Relaxed structures: P213 RuSi(100) on Fm-3m MgO(100)

2 cells of RuSi(100) on 5 of MgO(100), with [01-1] along [01-3]; the film is strained by −0.5% and −0.5% in the plane and +0.8% along its normal. The learned potential PET-MAD placed the film on the substrate, for up to three pairs of terminations. DFT then relaxed up to 6 Å on each side of the interface, with the rest of the substrate held and the rest of the film rigid, and the same atoms of each slab alone.

The strained slab of P213 RuSi(100) alone (40 Ru and 40 Si atoms), relaxed in r2SCAN+rVV10:
80
Lattice="2.9591 5.9181 0 -5.9181 2.9591 0 0 0 35.84" pbc="T T F"
Ru -0.429 2.816 6.914
Ru -1.909 7.255 6.914
Si -2.877 2.805 6.97
Si 1.561 4.285 6.97
Si -5.604 3.54 7.623
Si -1.165 5.02 7.623
Ru -3.574 5.104 7.855
Ru 0.865 6.584 7.855
Si -1.253 2.501 9.17
Ru -3.875 2.642 9.168
Ru 0.564 4.121 9.168
Si -2.733 6.94 9.171
Si -4.451 4.787 10.055
Si -0.012 6.267 10.055
Ru -2.063 4.534 10.216
Ru 2.376 6.013 10.216
Ru -0.274 2.655 11.441
Ru -1.753 7.094 11.441
Si -2.924 2.794 11.583
Si 1.515 4.274 11.583
Si -5.625 3.487 12.403
Si -1.186 4.966 12.403
Ru -3.575 5.194 12.566
Ru 0.864 6.673 12.566
Ru -3.909 2.617 13.797
Ru 0.53 4.096 13.797
Si -1.236 2.475 13.961
Si -2.715 6.913 13.961
Si -4.467 4.747 14.772
Si -0.029 6.227 14.772
Ru -2.076 4.519 14.936
Ru 2.363 5.999 14.936
Ru -0.266 2.659 16.166
Ru -1.746 7.098 16.166
Si -2.934 2.798 16.329
Si 1.505 4.277 16.329
Si -5.625 3.487 17.141
Si -1.186 4.966 17.141
Ru -3.575 5.194 17.304
Ru 0.864 6.673 17.304
Ru -3.909 2.617 18.534
Ru 0.53 4.096 18.534
Si -1.236 2.475 18.699
Si -2.715 6.913 18.699
Si -4.467 4.747 19.509
Si -0.029 6.227 19.509
Ru -2.076 4.519 19.673
Ru 2.363 5.999 19.673
Ru -0.266 2.659 20.903
Ru -1.746 7.098 20.903
Si -2.934 2.798 21.066
Si 1.505 4.277 21.066
Si -5.625 3.487 21.878
Si -1.186 4.966 21.878
Ru -3.575 5.194 22.041
Ru 0.864 6.673 22.041
Ru -3.909 2.617 23.272
Ru 0.53 4.096 23.272
Si -1.236 2.475 23.436
Si -2.715 6.913 23.436
Si -4.465 4.75 24.242
Si -0.027 6.229 24.242
Ru -2.061 4.526 24.401
Ru 2.378 6.005 24.401
Ru -0.284 2.666 25.631
Ru -1.764 7.104 25.631
Si -2.953 2.805 25.772
Si 1.486 4.285 25.772
Si -5.624 3.491 26.644
Si -1.185 4.971 26.644
Ru -3.625 5.181 26.659
Ru 0.813 6.66 26.659
Ru -3.82 2.568 27.989
Ru 0.619 4.048 27.989
Si -1.261 2.53 28.154
Si -2.741 6.968 28.154
Si -4.577 4.753 28.849
Si -0.138 6.233 28.849
Ru -0.593 0.315 28.886
Ru -2.072 4.754 28.886
